Relaxed structures from a DFT study of tBuOH adsorbed on bare Ir(111)

They can include metastable forms and reference structures, such as a clean host or a free molecule. Learned potentials proposed many of the starting structures, and made any amorphous part.

A slab (C4H10Ir64O), relaxed in r2SCAN+rVV10 with the first 32 atoms held:
79
Lattice="10.8437 0 0 -5.4218 9.3909 0 0 0 28" pbc="T T F"
Ir 0 1.565 5
Ir 2.711 1.565 5
Ir 5.422 1.565 5
Ir 8.133 1.565 5
Ir -1.355 3.913 5
Ir 1.355 3.913 5
Ir 4.066 3.913 5
Ir 6.777 3.913 5
Ir -2.711 6.261 5
Ir 0 6.261 5
Ir 2.711 6.261 5
Ir 5.422 6.261 5
Ir -4.066 8.608 5
Ir -1.355 8.608 5
Ir 1.355 8.608 5
Ir 4.066 8.608 5
Ir 1.355 0.783 7.213
Ir 4.066 0.783 7.213
Ir 6.777 0.783 7.213
Ir 9.488 0.783 7.213
Ir 0 3.13 7.213
Ir 2.711 3.13 7.213
Ir 5.422 3.13 7.213
Ir 8.133 3.13 7.213
Ir -1.355 5.478 7.213
Ir 1.355 5.478 7.213
Ir 4.066 5.478 7.213
Ir 6.777 5.478 7.213
Ir -2.711 7.826 7.213
Ir 0 7.826 7.213
Ir 2.711 7.826 7.213
Ir 5.422 7.826 7.213
Ir -1.349 2.344 9.387
Ir 1.361 2.344 9.389
Ir 4.071 2.342 9.392
Ir 6.784 2.344 9.388
Ir -2.704 4.691 9.386
Ir 0.005 4.693 9.39
Ir 2.717 4.693 9.391
Ir 5.427 4.693 9.392
Ir -4.059 7.041 9.391
Ir -1.352 7.049 9.414
Ir 1.358 7.042 9.393
Ir 4.072 7.039 9.391
Ir -5.419 9.389 9.384
Ir -2.702 9.384 9.41
Ir -0.005 9.384 9.414
Ir 2.715 9.387 9.39
Ir 0.005 1.562 11.563
Ir 2.711 1.58 11.561
Ir 5.431 1.58 11.557
Ir 8.139 1.565 11.562
Ir -1.353 3.909 11.562
Ir 1.361 3.907 11.563
Ir 4.072 3.911 11.565
Ir 6.784 3.909 11.565
Ir -2.722 6.245 11.558
Ir 0.017 6.239 11.561
Ir 2.72 6.256 11.565
Ir 5.426 6.257 11.566
Ir -4.083 8.6 11.56
Ir -1.338 8.601 11.626
Ir 1.382 8.607 11.561
Ir 4.074 8.607 11.562
O -1.61 8.683 13.848
H -2.492 8.281 13.912
H 0.068 6.511 14.048
H 1.076 8.778 14.09
H 5.679 0.728 14.912
H -1.474 6.181 14.861
C -0.544 6.751 14.928
C -0.806 8.242 15.01
C 0.471 9.05 14.965
H 0.006 6.419 15.812
H 1.067 8.846 15.856
H 3.554 0.271 16.243
H -2.593 8.04 16.218
C -1.65 8.594 16.227
H -1.115 8.329 17.139

A slab (C4H10Ir64O), relaxed in r2SCAN+rVV10 with the first 32 atoms held:
79
Lattice="10.8437 0 0 -5.4218 9.3909 0 0 0 28" pbc="T T F"
Ir 0 1.565 5
Ir 2.711 1.565 5
Ir 5.422 1.565 5
Ir 8.133 1.565 5
Ir -1.355 3.913 5
Ir 1.355 3.913 5
Ir 4.066 3.913 5
Ir 6.777 3.913 5
Ir -2.711 6.261 5
Ir 0 6.261 5
Ir 2.711 6.261 5
Ir 5.422 6.261 5
Ir -4.066 8.608 5
Ir -1.355 8.608 5
Ir 1.355 8.608 5
Ir 4.066 8.608 5
Ir 1.355 0.783 7.213
Ir 4.066 0.783 7.213
Ir 6.777 0.783 7.213
Ir 9.488 0.783 7.213
Ir 0 3.13 7.213
Ir 2.711 3.13 7.213
Ir 5.422 3.13 7.213
Ir 8.133 3.13 7.213
Ir -1.355 5.478 7.213
Ir 1.355 5.478 7.213
Ir 4.066 5.478 7.213
Ir 6.777 5.478 7.213
Ir -2.711 7.826 7.213
Ir 0 7.826 7.213
Ir 2.711 7.826 7.213
Ir 5.422 7.826 7.213
Ir -1.349 2.343 9.387
Ir 1.361 2.345 9.388
Ir 4.072 2.345 9.392
Ir 6.783 2.344 9.391
Ir -2.703 4.692 9.39
Ir 0.005 4.702 9.415
Ir 2.713 4.695 9.392
Ir 5.427 4.691 9.391
Ir -4.058 7.039 9.392
Ir -1.341 7.036 9.411
Ir 1.356 7.037 9.412
Ir 4.074 7.042 9.383
Ir -5.416 9.387 9.39
Ir -2.703 9.386 9.391
Ir 0.008 9.385 9.391
Ir 2.719 9.387 9.386
Ir 0.005 1.562 11.563
Ir 2.714 1.563 11.563
Ir 5.428 1.565 11.564
Ir 8.137 1.561 11.565
Ir -1.361 3.893 11.557
Ir 1.371 3.894 11.559
Ir 4.071 3.911 11.567
Ir 6.78 3.907 11.563
Ir -2.727 6.253 11.561
Ir -0.003 6.255 11.624
Ir 2.737 6.255 11.561
Ir 5.423 6.258 11.563
Ir -4.065 8.607 11.564
Ir -1.357 8.626 11.561
Ir 1.368 8.621 11.56
Ir 4.072 8.605 11.564
O 0.239 6.146 13.848
H 1.142 6.492 13.93
H -2.458 6.266 14.046
H -1.265 8.438 14.075
H -1.763 4.837 14.836
C -1.889 5.918 14.919
H 0.282 8.62 14.921
C -0.552 6.618 15.007
C -0.692 8.127 14.959
H -2.481 6.144 15.808
H -1.228 8.481 15.842
H 0.363 5.083 16.218
C 0.234 6.165 16.229
H 1.22 6.638 16.254
H -0.296 6.449 17.139

A slab (C4H10Ir64O), relaxed in r2SCAN+rVV10 with the first 32 atoms held:
79
Lattice="10.8437 0 0 -5.4218 9.3909 0 0 0 28" pbc="T T F"
Ir 0 1.565 5
Ir 2.711 1.565 5
Ir 5.422 1.565 5
Ir 8.133 1.565 5
Ir -1.355 3.913 5
Ir 1.355 3.913 5
Ir 4.066 3.913 5
Ir 6.777 3.913 5
Ir -2.711 6.261 5
Ir 0 6.261 5
Ir 2.711 6.261 5
Ir 5.422 6.261 5
Ir -4.066 8.608 5
Ir -1.355 8.608 5
Ir 1.355 8.608 5
Ir 4.066 8.608 5
Ir 1.355 0.783 7.213
Ir 4.066 0.783 7.213
Ir 6.777 0.783 7.213
Ir 9.488 0.783 7.213
Ir 0 3.13 7.213
Ir 2.711 3.13 7.213
Ir 5.422 3.13 7.213
Ir 8.133 3.13 7.213
Ir -1.355 5.478 7.213
Ir 1.355 5.478 7.213
Ir 4.066 5.478 7.213
Ir 6.777 5.478 7.213
Ir -2.711 7.826 7.213
Ir 0 7.826 7.213
Ir 2.711 7.826 7.213
Ir 5.422 7.826 7.213
Ir -1.35 2.344 9.39
Ir 1.362 2.345 9.389
Ir 4.072 2.344 9.389
Ir 6.782 2.343 9.39
Ir -2.705 4.692 9.392
Ir 0.007 4.689 9.383
Ir 2.716 4.691 9.386
Ir 5.427 4.693 9.39
Ir -4.061 7.039 9.392
Ir -1.347 7.041 9.392
Ir 1.36 7.045 9.412
Ir 4.068 7.04 9.392
Ir -5.418 9.387 9.391
Ir -2.704 9.387 9.389
Ir 0.014 9.383 9.414
Ir 2.708 9.383 9.412
Ir 0.008 1.565 11.564
Ir 2.715 1.562 11.563
Ir 5.417 1.583 11.559
Ir 8.143 1.58 11.558
Ir -1.349 3.913 11.564
Ir 1.359 3.91 11.564
Ir 4.069 3.911 11.563
Ir 6.782 3.914 11.563
Ir -0.008 6.244 11.559
Ir 2.726 6.24 11.562
Ir -2.706 6.257 11.565
Ir 5.428 6.256 11.565
Ir -4.061 8.606 11.563
Ir -1.369 8.601 11.56
Ir 1.365 8.613 11.625
Ir 4.092 8.603 11.56
O 1.147 8.453 13.848
H 1.009 7.495 13.926
H 7.973 1.366 14.06
H 3.882 8.667 14.06
C 7.4 1.026 14.932
H 6.39 1.435 14.858
H 3.304 7.214 14.896
C 3.34 8.306 14.944
C 1.95 8.907 15.006
H 7.886 1.428 15.823
H 3.914 8.598 15.826
H 1.124 7.33 16.241
C 1.183 8.422 16.228
H 0.172 8.83 16.229
H 1.694 8.74 17.138

A slab (C4H10Ir64O), relaxed in r2SCAN+rVV10 with the first 32 atoms held:
79
Lattice="10.8437 0 0 -5.4218 9.3909 0 0 0 28" pbc="T T F"
Ir 0 1.565 5
Ir 2.711 1.565 5
Ir 5.422 1.565 5
Ir 8.133 1.565 5
Ir -1.355 3.913 5
Ir 1.355 3.913 5
Ir 4.066 3.913 5
Ir 6.777 3.913 5
Ir -2.711 6.261 5
Ir 0 6.261 5
Ir 2.711 6.261 5
Ir 5.422 6.261 5
Ir -4.066 8.608 5
Ir -1.355 8.608 5
Ir 1.355 8.608 5
Ir 4.066 8.608 5
Ir 1.355 0.783 7.213
Ir 4.066 0.783 7.213
Ir 6.777 0.783 7.213
Ir 9.488 0.783 7.213
Ir 0 3.13 7.213
Ir 2.711 3.13 7.213
Ir 5.422 3.13 7.213
Ir 8.133 3.13 7.213
Ir -1.355 5.478 7.213
Ir 1.355 5.478 7.213
Ir 4.066 5.478 7.213
Ir 6.777 5.478 7.213
Ir -2.711 7.826 7.213
Ir 0 7.826 7.213
Ir 2.711 7.826 7.213
Ir 5.422 7.826 7.213
Ir -1.349 2.345 9.388
Ir 1.36 2.345 9.387
Ir 4.072 2.346 9.392
Ir 6.783 2.345 9.392
Ir -2.703 4.693 9.392
Ir 0.007 4.703 9.416
Ir 2.714 4.695 9.391
Ir 5.427 4.691 9.391
Ir -4.059 7.039 9.391
Ir -1.34 7.036 9.413
Ir 1.357 7.037 9.41
Ir 4.074 7.042 9.383
Ir -5.416 9.387 9.389
Ir -2.705 9.387 9.389
Ir 0.007 9.385 9.391
Ir 2.718 9.387 9.387
Ir 0.006 1.56 11.562
Ir 2.714 1.562 11.564
Ir 5.428 1.562 11.564
Ir 8.137 1.56 11.564
Ir -1.362 3.894 11.559
Ir 1.376 3.894 11.56
Ir 4.071 3.91 11.567
Ir 6.779 3.907 11.564
Ir -2.727 6.255 11.562
Ir -0.004 6.254 11.625
Ir 2.737 6.253 11.561
Ir 5.423 6.259 11.562
Ir -4.063 8.608 11.563
Ir -1.357 8.626 11.559
Ir 1.365 8.622 11.558
Ir 4.071 8.605 11.564
O 0.232 6.413 13.845
H 1.158 6.135 13.93
H -1.144 4.042 14.09
H -2.447 6.151 14.056
H 0.42 3.949 14.916
C -1.898 6.527 14.929
H -1.832 7.613 14.852
C -0.581 4.386 14.966
C -0.524 5.901 15.01
H -2.475 6.264 15.818
H -1.084 4.005 15.857
H 1.254 5.982 16.246
C 0.244 6.4 16.226
H 0.313 7.488 16.212
H -0.264 6.09 17.14

A slab (C4H10Ir64O), relaxed in rev-vdW-DF2 with the first 32 atoms held:
79
Lattice="10.9141 0 0 -5.4571 9.4519 0 0 0 28.182" pbc="T T F"
Ir 0 1.575 5.033
Ir 2.729 1.575 5.033
Ir 5.457 1.575 5.033
Ir 8.186 1.575 5.033
Ir -1.364 3.938 5.033
Ir 1.364 3.938 5.033
Ir 4.092 3.938 5.033
Ir 6.821 3.938 5.033
Ir -2.729 6.302 5.033
Ir 0 6.302 5.033
Ir 2.729 6.302 5.033
Ir 5.457 6.302 5.033
Ir -4.092 8.664 5.033
Ir -1.364 8.664 5.033
Ir 1.364 8.664 5.033
Ir 4.092 8.664 5.033
Ir 1.364 0.788 7.26
Ir 4.092 0.788 7.26
Ir 6.821 0.788 7.26
Ir 9.55 0.788 7.26
Ir 0 3.15 7.26
Ir 2.729 3.15 7.26
Ir 5.457 3.15 7.26
Ir 8.186 3.15 7.26
Ir -1.364 5.514 7.26
Ir 1.364 5.514 7.26
Ir 4.092 5.514 7.26
Ir 6.821 5.514 7.26
Ir -2.729 7.877 7.26
Ir 0 7.877 7.26
Ir 2.729 7.877 7.26
Ir 5.457 7.877 7.26
Ir 0.002 -0.001 9.446
Ir -1.359 2.36 9.449
Ir 1.369 2.36 9.45
Ir 6.827 2.36 9.448
Ir -2.723 4.723 9.447
Ir 4.096 2.358 9.452
Ir 0.005 4.724 9.45
Ir 2.734 4.724 9.452
Ir 5.462 4.724 9.453
Ir -4.087 7.088 9.452
Ir -1.361 7.096 9.474
Ir 1.367 7.088 9.453
Ir 4.097 7.085 9.452
Ir -2.72 9.446 9.47
Ir -0.006 9.446 9.474
Ir 2.732 9.449 9.451
Ir 0.004 1.573 11.639
Ir 2.727 1.59 11.636
Ir 5.465 1.591 11.631
Ir 8.19 1.576 11.638
Ir -1.363 3.935 11.638
Ir 1.368 3.934 11.638
Ir 4.097 3.937 11.64
Ir 6.826 3.936 11.64
Ir -2.74 6.287 11.634
Ir 0.016 6.281 11.636
Ir 2.736 6.297 11.641
Ir 5.46 6.298 11.641
Ir -4.109 8.657 11.637
Ir 1.389 8.662 11.636
Ir 4.1 8.664 11.638
Ir -1.347 8.658 11.699
H -2.535 8.429 14.008
O -1.622 8.788 13.951
H -0.102 6.499 14.173
H 1.068 8.719 14.181
H 5.805 0.668 15.023
H -1.656 6.284 15.024
C -0.682 6.796 15.066
C -0.845 8.308 15.126
C 0.489 9.03 15.069
H -0.137 6.44 15.954
H 1.084 8.781 15.96
H 3.647 0.375 16.341
H -2.648 8.246 16.346
C -1.663 8.738 16.342
H -1.14 8.452 17.266

A slab (C4H10Ir64O), relaxed in vdW-DF2 with the first 32 atoms held:
79
Lattice="11.2731 0 0 -5.6365 9.7628 0 0 0 29.1088" pbc="T T F"
Ir 0 1.627 5.198
Ir 2.818 1.627 5.198
Ir 5.637 1.627 5.198
Ir 8.455 1.627 5.198
Ir -1.409 4.068 5.198
Ir 1.409 4.068 5.198
Ir 4.227 4.068 5.198
Ir 7.045 4.068 5.198
Ir -2.818 6.509 5.198
Ir 0 6.509 5.198
Ir 2.818 6.509 5.198
Ir 5.637 6.509 5.198
Ir -4.227 8.949 5.198
Ir -1.409 8.949 5.198
Ir 1.409 8.949 5.198
Ir 4.227 8.949 5.198
Ir 1.409 0.814 7.499
Ir 4.227 0.814 7.499
Ir 7.045 0.814 7.499
Ir 9.864 0.814 7.499
Ir 0 3.254 7.499
Ir 2.818 3.254 7.499
Ir 5.637 3.254 7.499
Ir 8.455 3.254 7.499
Ir -1.409 5.695 7.499
Ir 1.409 5.695 7.499
Ir 4.227 5.695 7.499
Ir 7.045 5.695 7.499
Ir -2.818 8.136 7.499
Ir 0 8.136 7.499
Ir 2.818 8.136 7.499
Ir 5.637 8.136 7.499
Ir -0.001 0.001 9.751
Ir 8.456 -0.001 9.756
Ir -1.407 2.44 9.756
Ir 1.41 2.439 9.756
Ir 4.228 2.437 9.759
Ir 7.048 2.44 9.754
Ir -2.816 4.88 9.752
Ir 0.001 4.88 9.755
Ir 2.821 4.881 9.758
Ir 5.638 4.881 9.759
Ir -4.224 7.323 9.758
Ir -1.409 7.331 9.782
Ir 1.408 7.322 9.758
Ir 4.229 7.32 9.758
Ir -2.814 9.759 9.776
Ir -0.01 9.757 9.782
Ir 0.002 1.625 12.021
Ir 2.814 1.645 12.017
Ir 5.644 1.645 12.013
Ir 8.457 1.628 12.021
Ir -1.409 4.067 12.021
Ir 1.411 4.065 12.021
Ir 4.23 4.067 12.022
Ir 7.049 4.066 12.022
Ir -2.832 6.493 12.015
Ir 0.015 6.487 12.015
Ir 2.823 6.506 12.023
Ir 5.638 6.506 12.024
Ir -4.249 8.942 12.017
Ir 1.434 8.948 12.015
Ir 4.232 8.949 12.021
Ir -1.392 8.943 12.078
O -1.709 9.08 14.504
H -2.607 8.703 14.554
H -0.132 6.838 14.839
H 0.977 9.123 14.828
H 5.827 0.737 15.619
H -1.68 6.595 15.664
C -0.728 7.13 15.707
C -0.945 8.65 15.737
C 0.375 9.425 15.689
H -0.196 6.812 16.608
H 0.952 9.224 16.594
H 3.645 0.391 16.912
H -2.773 8.559 16.925
C -1.81 9.078 16.935
H -1.303 8.827 17.87
